Relaxed point defects in SbPO5 (C2/c)

Each is one defect in a periodic cell, named by the atoms that it adds and removes. Nearby atoms may have rearranged, and its site needn't be the most stable one. Unless it was free, the lattice is the bulk crystal's, which may come from another functional.

F in place of one O atom (FO49P10Sb10, charge -1), loosely relaxed in r2SCAN:
70
Lattice="-6.5227 -4.0461 6.3076 -7.0549 -4.0461 -6.387 3.1283 -8.0922 -6.3275" pbc="T T T"
P -4.723 -10.842 -11.116
O -3.853 -11.758 -10.247
O -6.986 -12.635 -8.987
O -3.493 -8.586 -8.889
O -1.784 -10.411 -8.639
P -6.25 -13.499 -7.966
O 0.508 -8.84 -7.971
P -2.797 -9.485 -7.923
O -6.313 -8.842 -7.864
O -3.825 -10.371 -7.177
O -5.486 -12.594 -7.007
O -2.032 -8.66 -6.875
Sb -0.193 -8.125 -6.356
Sb -7.076 -8.064 -6.343
O -8.576 -11.663 -5.788
O 1.687 -7.654 -5.845
O -5.218 -7.646 -5.689
O -3.47 -5.841 -5.576
O -10.3 -13.84 -5.496
O -6.858 -9.863 -5.494
O 0.017 -9.933 -5.528
O -4.411 -11.362 -4.785
P -7.858 -10.762 -4.775
O -7.869 -7.355 -4.764
O -0.989 -7.352 -4.81
P -4.418 -6.741 -4.771
O -8.88 -9.902 -4.011
O -2.013 -9.88 -4.045
O -5.392 -5.879 -3.957
O 1.281 -6.166 -3.882
O -7.097 -11.621 -3.776
O -3.599 -7.618 -3.824
Sb -5.231 -12.104 -3.221
Sb -8.636 -8.106 -3.19
Sb -1.749 -8.083 -3.238
Sb -5.187 -4.062 -3.185
Sb 1.48 -4.082 -3.141
O -3.303 -4.516 -2.651
O -6.786 -8.542 -2.548
O -5.004 -10.296 -2.414
O -8.381 -6.311 -2.377
O -1.502 -6.279 -2.431
O -11.801 -10.239 -2.263
O -2.507 -8.899 -1.664
P -2.544 -5.42 -1.688
P -5.994 -9.445 -1.608
O -9.437 -8.831 -1.621
O -5.971 -4.82 -1.6
O -3.572 -6.387 -1.089
O -10.407 -6.256 -0.881
O -6.963 -10.343 -0.837
O -0.244 -2.174 -0.691
O -5.195 -8.562 -0.637
O -12.121 -8.422 -0.599
O -1.874 -4.58 -0.606
Sb -10.234 -8.066 -0.058
Sb -3.312 -8.119 -0.142
Sb -6.762 -4.062 -0.025
O -8.395 -7.537 0.488
O -4.9 -3.611 0.599
O -6.61 -5.848 0.847
F -3.982 -6.982 1.21
O -10.936 -7.336 1.552
P -7.708 -6.687 1.568
P -4.142 -2.695 1.554
O -8.734 -5.701 2.167
O -7.139 -7.543 2.65
O -3.413 -3.562 2.578
O -6.558 -4.496 3.797
P -5.773 -5.346 4.812

F in place of one O atom (FO49P10Sb10, atomic moments summing to 0.9 μB), loosely relaxed in r2SCAN:
70
Lattice="-6.5227 -4.0461 6.3076 -7.0549 -4.0461 -6.387 3.1283 -8.0922 -6.3275" pbc="T T T"
P -4.694 -10.782 -11.144
O -3.899 -11.679 -10.198
Sb -5.56 -8.137 -9.421
O -6.999 -12.611 -8.97
O -3.574 -8.567 -8.911
O -1.827 -10.357 -8.69
P -6.258 -13.49 -7.962
O 0.532 -8.839 -7.953
P -2.828 -9.462 -7.937
O -6.323 -8.904 -7.845
O -3.839 -10.342 -7.178
O -5.493 -12.593 -6.993
O -2.063 -8.594 -6.934
Sb -0.214 -8.103 -6.368
Sb -7.078 -8.075 -6.314
O -8.605 -11.65 -5.78
O 1.648 -7.61 -5.795
O -5.215 -7.625 -5.717
O -10.226 -13.879 -5.563
O -3.455 -5.838 -5.561
O -6.854 -9.87 -5.477
O -0.004 -9.907 -5.545
O -4.423 -11.381 -4.79
P -7.862 -10.771 -4.765
O -7.869 -7.332 -4.758
O -0.982 -7.329 -4.797
P -4.427 -6.726 -4.773
O -2.024 -9.866 -4.06
O -8.88 -9.905 -4.003
O -5.415 -5.857 -3.981
O 1.33 -5.933 -3.977
O -7.1 -11.668 -3.794
O -3.626 -7.605 -3.811
Sb -5.226 -12.126 -3.223
Sb -8.638 -8.097 -3.187
Sb -1.769 -8.077 -3.24
Sb -5.202 -4.046 -3.192
O -6.779 -8.545 -2.573
O -3.342 -4.52 -2.591
O -11.784 -10.276 -2.352
O -5.007 -10.314 -2.421
O -8.39 -6.3 -2.378
O -1.568 -6.293 -2.379
O -2.526 -8.902 -1.682
P -5.995 -9.448 -1.628
O -9.432 -8.831 -1.621
P -2.579 -5.414 -1.623
O -5.991 -4.793 -1.617
O -6.977 -10.335 -0.855
O -10.401 -6.26 -0.868
O -3.595 -6.338 -0.916
O -0.216 -2.23 -0.76
O -5.192 -8.572 -0.653
O -12.078 -8.495 -0.634
O -1.861 -4.553 -0.589
Sb -3.312 -8.137 -0.155
Sb -10.207 -8.07 -0.048
Sb -6.769 -4.051 -0.035
O -8.354 -7.582 0.524
O -4.91 -3.592 0.579
O -6.569 -5.851 0.803
F -4.097 -7.289 1.386
O -10.946 -7.337 1.545
P -7.616 -6.714 1.544
P -4.149 -2.684 1.542
O -8.629 -5.792 2.246
O -6.931 -7.6 2.565
O -3.413 -3.554 2.558
O -6.533 -4.512 3.774
P -5.756 -5.374 4.771

F in place of one O atom (FO119P24Sb24, charge +1), loosely relaxed in r2SCAN:
168
Lattice="0.5322 0 12.6946 9.9171 -8.0922 -6.2878 9.9171 8.0922 -6.2878" pbc="T T T"
Sb 14.872 -0.002 -9.427
O 16.717 -0.461 -8.804
O 15.08 1.805 -8.61
P 17.486 -1.357 -7.833
O 14.091 -0.743 -7.843
P 14.082 2.681 -7.834
O 16.493 -2.238 -7.061
O 13.086 1.794 -7.071
O 11.46 -0.5 -6.889
O 18.252 -0.461 -6.86
O 14.845 3.564 -6.844
Sb 13.308 -0.007 -6.264
Sb 9.915 4.047 -6.288
Sb 20.093 0 -6.233
O 11.758 4.518 -5.656
O 11.712 -3.599 -5.635
O 15.141 0.463 -5.604
O 10.137 -5.797 -5.452
O 13.49 -1.829 -5.475
O 10.13 2.24 -5.477
O 16.906 2.237 -5.379
P 9.135 -6.711 -4.707
F 9.134 -3.381 -4.707
O 15.914 -3.306 -4.685
P 12.51 -2.694 -4.677
O 12.513 0.726 -4.691
P 9.135 1.359 -4.708
O 9.135 4.785 -4.707
P 12.525 5.409 -4.684
P 15.905 1.348 -4.623
O 8.132 -5.799 -3.96
O 11.508 -1.817 -3.914
O 8.139 2.239 -3.938
O 14.917 2.24 -3.853
O 11.529 6.297 -3.917
O 6.556 -3.602 -3.78
O 6.509 4.516 -3.759
O 9.904 -7.574 -3.728
O 13.285 -3.591 -3.721
O 9.897 0.462 -3.732
O 16.683 0.463 -3.653
O 13.29 4.525 -3.7
Sb 11.74 0.003 -3.103
Sb 18.54 0 -3.064
Sb 8.353 4.046 -3.129
Sb 15.123 4.052 -3.052
Sb 8.287 -4.107 -2.994
O 10.164 -4.513 -2.528
O 6.806 -0.499 -2.523
O 13.589 -0.472 -2.502
O 10.191 3.573 -2.49
O 8.567 -2.276 -2.352
O 11.949 -6.264 -2.328
O 15.357 -2.238 -2.299
O 5.181 1.794 -2.347
O 11.955 1.802 -2.29
O 8.562 5.856 -2.321
O 4.176 -0.743 -1.572
P 4.186 2.682 -1.582
P 10.963 -5.398 -1.537
O 7.519 -4.867 -1.459
P 7.569 -1.382 -1.549
P 14.366 -1.355 -1.526
O 10.964 -0.749 -1.524
O 17.77 -0.722 -1.47
P 10.959 2.684 -1.515
O 7.571 3.307 -1.549
O 14.351 3.301 -1.48
O 10.946 7.37 -1.539
O 9.971 -6.273 -0.763
O 6.588 -2.291 -0.795
O 13.371 -2.237 -0.756
O 3.188 1.805 -0.806
O 9.967 1.794 -0.746
O 16.769 1.828 -0.679
O 11.731 -4.485 -0.591
O 1.55 -0.46 -0.611
O 8.356 -0.516 -0.581
O 15.129 -0.46 -0.551
O 4.947 3.577 -0.609
O 11.727 3.571 -0.537
Sb 13.595 -4.04 0.043
Sb 3.396 -0.002 0.011
Sb 6.791 4.045 0.03
Sb 6.756 -4.061 0.105
Sb 10.195 -0.006 0.064
Sb 16.96 0.001 0.099
Sb 13.567 4.044 0.094
O 5.238 0.464 0.635
O 8.62 -3.585 0.669
O 15.427 -3.566 0.691
O 12.031 0.464 0.692
O 18.815 0.519 0.719
O 8.629 4.518 0.667
O 3.605 -1.803 0.829
O 7.001 2.237 0.839
O 10.393 -1.82 0.861
O 17.189 -1.795 0.912
O 13.792 2.24 0.901
O 10.392 6.291 0.862
O 9.4 -7.346 1.64
O 12.809 -3.288 1.619
P 9.4 -2.695 1.639
O 2.607 0.741 1.593
O 9.401 0.718 1.641
P 6.005 1.356 1.609
P 9.401 5.407 1.639
O 5.992 -3.288 1.662
P 16.192 -2.684 1.677
O 16.194 0.741 1.687
P 12.795 1.357 1.669
O 12.805 4.787 1.677
O 11.812 -5.855 2.373
O 8.407 -1.821 2.418
O 5.009 2.239 2.378
O 11.801 2.238 2.441
O 8.408 6.291 2.415
O 15.195 -1.804 2.451
O 10.181 -3.585 2.609
O 6.769 0.463 2.586
O 13.562 0.464 2.643
O 10.173 4.519 2.611
Sb 12.045 -4.06 3.176
Sb 1.842 0.001 3.182
Sb 8.604 -0.007 3.217
Sb 5.233 4.044 3.185
Sb 12.01 4.046 3.251
O 13.872 -4.527 3.837
O 3.673 -0.459 3.831
O 7.071 3.569 3.819
O 7.069 -4.486 3.87
O 10.442 -0.515 3.864
O 13.854 3.578 3.889
O 10.464 7.631 3.852
O 8.829 -6.273 4.041
O 5.43 -2.237 4.036
O 8.832 1.793 4.028
O 12.211 -2.289 4.075
O 12.224 5.855 4.054
O 11.281 -4.865 4.74
P 7.837 -5.398 4.817
P 4.435 -1.355 4.806
P 11.23 -1.382 4.831
O 7.834 -0.75 4.803
P 7.839 2.683 4.797
O 4.448 3.302 4.759
O 11.228 3.307 4.828
P 11.23 6.736 4.825
O 10.232 -2.275 5.633
O 3.441 -2.239 5.576
O 6.845 1.801 5.572
O 10.238 5.857 5.601
O 8.636 -4.513 5.808
O 5.211 -0.474 5.784
O 8.608 3.572 5.77
Sb 10.513 -4.106 6.275
Sb 7.061 0.002 6.383
O 2.117 0.464 6.932
O 5.517 -3.589 6.998
O 8.905 0.463 7.01
O 3.882 2.241 7.133
O 7.294 -1.817 7.196
P 2.895 1.348 7.902
P 6.291 -2.695 7.957
O 6.289 0.724 7.972
O 5.31 -1.83 8.756
O 3.659 0.462 8.882
Sb 5.491 -0.008 9.544

F in place of one O atom (FO49P10Sb10, charge +1), loosely relaxed in HSE06:
70
Lattice="-6.5227 -4.0461 6.3076 -7.0549 -4.0461 -6.387 3.1283 -8.0922 -6.3275" pbc="T T T"
P -4.71 -10.749 -11.139
O -3.928 -11.623 -10.182
Sb -5.556 -8.144 -9.425
O -7.054 -12.604 -8.933
O -3.696 -8.552 -8.936
O -1.915 -10.313 -8.769
P -6.275 -13.489 -7.965
P -2.879 -9.438 -7.968
O -6.325 -8.888 -7.894
O 0.542 -8.8 -7.936
O -3.848 -10.311 -7.168
O -5.491 -12.593 -7.013
O -2.092 -8.521 -7.046
Sb -3.662 -12.126 -6.378
Sb -0.261 -8.083 -6.374
Sb -7.078 -8.099 -6.33
O -8.681 -11.674 -5.714
O -5.24 -7.625 -5.731
O 1.569 -7.569 -5.719
O -10.246 -13.88 -5.588
O -6.891 -9.908 -5.557
O -0.063 -9.888 -5.59
O -3.472 -5.85 -5.576
O -4.439 -11.418 -4.792
P -7.861 -10.788 -4.768
O -7.852 -7.358 -4.777
O -1.022 -7.346 -4.794
P -4.445 -6.729 -4.784
O -8.833 -9.904 -3.98
O -2.02 -9.883 -4.038
O -5.421 -5.847 -3.995
O 1.363 -5.792 -3.984
O -7.065 -11.695 -3.843
O -3.648 -7.615 -3.832
Sb -5.215 -12.135 -3.215
Sb -8.63 -8.082 -3.2
Sb -1.805 -8.094 -3.244
Sb -5.229 -4.043 -3.205
O -6.787 -8.533 -2.557
O -11.821 -10.362 -2.49
O -3.417 -4.538 -2.524
O -5.029 -10.32 -2.424
O -8.427 -6.285 -2.416
O -1.658 -6.319 -2.359
O -2.563 -8.882 -1.68
P -5.998 -9.441 -1.628
O -9.411 -8.811 -1.635
P -2.62 -5.418 -1.58
O -6.025 -4.75 -1.635
O -6.966 -10.314 -0.832
O -10.375 -6.28 -0.84
O -3.597 -6.317 -0.769
O -0.182 -2.285 -0.825
O -11.998 -8.597 -0.718
O -5.186 -8.557 -0.656
O -1.843 -4.537 -0.615
Sb -10.177 -8.089 -0.054
Sb -3.331 -8.144 -0.148
O -8.344 -7.631 0.596
O -4.952 -3.58 0.576
O -6.577 -5.849 0.742
O -10.968 -7.378 1.523
P -7.551 -6.731 1.529
P -4.164 -2.685 1.526
F -4.182 -7.433 1.558
O -8.511 -5.863 2.344
O -6.731 -7.635 2.46
O -3.388 -3.567 2.495
O -6.516 -4.527 3.764
P -5.741 -5.42 4.716

F in place of one O atom (FO49P10Sb10, atomic moments summing to 0.9 μB), loosely relaxed in HSE06:
70
Lattice="-6.5227 -4.0461 6.3076 -7.0549 -4.0461 -6.387 3.1283 -8.0922 -6.3275" pbc="T T T"
P -4.697 -10.791 -11.141
O -3.875 -11.682 -10.221
Sb -5.557 -8.137 -9.412
O -7.019 -12.605 -8.946
O -3.596 -8.566 -8.882
O -1.854 -10.357 -8.703
P -6.259 -13.487 -7.962
O 0.528 -8.818 -7.953
P -2.828 -9.456 -7.93
O -6.317 -8.882 -7.839
O -3.813 -10.341 -7.149
O -5.47 -12.591 -7.018
O -2.042 -8.589 -6.952
Sb -0.213 -8.105 -6.364
Sb -7.076 -8.074 -6.318
O -8.629 -11.656 -5.759
O 1.629 -7.622 -5.772
O -5.237 -7.627 -5.69
O -10.257 -13.88 -5.582
O -0.026 -9.913 -5.567
O -3.483 -5.836 -5.584
O -6.882 -9.874 -5.505
O -4.425 -11.406 -4.787
P -7.861 -10.78 -4.767
O -7.866 -7.357 -4.759
O -0.977 -7.347 -4.796
P -4.426 -6.727 -4.772
O -8.855 -9.909 -3.986
O -1.997 -9.871 -4.038
O -5.388 -5.855 -3.96
O 1.357 -5.937 -3.951
O -7.079 -11.675 -3.82
O -3.601 -7.607 -3.839
Sb -5.229 -12.125 -3.22
Sb -8.639 -8.1 -3.19
Sb -1.766 -8.078 -3.242
Sb -5.202 -4.046 -3.186
O -3.361 -4.512 -2.575
O -6.804 -8.545 -2.546
O -11.815 -10.274 -2.37
O -5.033 -10.314 -2.443
O -8.418 -6.3 -2.4
O -1.588 -6.287 -2.406
O -2.526 -8.878 -1.687
P -5.995 -9.447 -1.628
O -9.435 -8.813 -1.625
P -2.575 -5.403 -1.63
O -5.992 -4.773 -1.612
O -3.564 -6.333 -0.904
O -6.95 -10.334 -0.83
O -10.38 -6.257 -0.847
O -5.172 -8.567 -0.681
O -12.058 -8.486 -0.65
O -0.193 -2.225 -0.738
O -1.837 -4.542 -0.619
Sb -3.314 -8.133 -0.161
Sb -10.208 -8.068 -0.055
Sb -6.77 -4.051 -0.031
O -8.377 -7.587 0.544
O -4.932 -3.598 0.604
O -6.595 -5.854 0.78
F -4.104 -7.293 1.367
O -10.945 -7.359 1.547
P -7.616 -6.721 1.544
P -4.148 -2.69 1.542
O -8.604 -5.796 2.268
O -6.904 -7.605 2.542
O -3.391 -3.563 2.533
O -6.556 -4.504 3.804
P -5.756 -5.365 4.777

F in place of one O atom (FO49P10Sb10, charge -1), loosely relaxed in HSE06:
70
Lattice="-6.5227 -4.0461 6.3076 -7.0549 -4.0461 -6.387 3.1283 -8.0922 -6.3275" pbc="T T T"
P -4.724 -10.849 -11.108
O -3.818 -11.765 -10.285
O -7.005 -12.626 -8.96
O -3.521 -8.583 -8.853
O -1.809 -10.405 -8.657
P -6.25 -13.497 -7.964
O 0.507 -8.821 -7.975
P -2.796 -9.479 -7.915
O -6.296 -8.816 -7.861
O -3.797 -10.369 -7.145
O -5.464 -12.596 -7.025
O -2.008 -8.658 -6.887
Sb -0.183 -8.13 -6.354
Sb -7.073 -8.06 -6.344
O -8.607 -11.668 -5.767
O 1.676 -7.659 -5.828
O -5.24 -7.645 -5.661
O -3.496 -5.841 -5.598
O -10.338 -13.826 -5.5
O -6.889 -9.865 -5.523
O 0.001 -9.938 -5.544
O -4.413 -11.385 -4.787
P -7.864 -10.766 -4.778
O -7.868 -7.378 -4.761
O -0.971 -7.373 -4.804
P -4.415 -6.741 -4.771
O -8.866 -9.903 -3.999
O -1.987 -9.878 -4.022
O -3.573 -7.618 -3.851
O -5.36 -5.878 -3.933
O -7.083 -11.625 -3.801
O 1.309 -6.184 -3.84
Sb -5.235 -12.108 -3.228
Sb -8.642 -8.111 -3.188
Sb -1.746 -8.08 -3.233
Sb -5.179 -4.059 -3.181
Sb 1.49 -4.086 -3.135
O -3.311 -4.503 -2.636
O -6.815 -8.552 -2.53
O -1.515 -6.27 -2.458
O -5.032 -10.302 -2.433
O -8.408 -6.313 -2.396
O -11.828 -10.245 -2.291
O -2.515 -8.871 -1.662
P -2.537 -5.411 -1.695
P -6 -9.448 -1.611
O -9.447 -8.816 -1.624
O -5.966 -4.795 -1.599
O -3.542 -6.382 -1.081
O -10.39 -6.253 -0.862
O -6.941 -10.348 -0.817
O -5.184 -8.558 -0.67
O -0.218 -2.176 -0.674
O -12.103 -8.42 -0.626
O -1.843 -4.569 -0.634
Sb -10.236 -8.065 -0.06
Sb -3.327 -8.109 -0.14
Sb -6.76 -4.066 -0.023
O -8.409 -7.545 0.503
O -4.922 -3.611 0.624
O -6.63 -5.852 0.823
F -4.014 -6.995 1.205
O -10.932 -7.358 1.552
P -7.707 -6.692 1.567
P -4.141 -2.698 1.556
O -8.72 -5.704 2.175
O -7.11 -7.538 2.638
O -3.395 -3.569 2.557
O -6.583 -4.497 3.818
P -5.773 -5.346 4.806
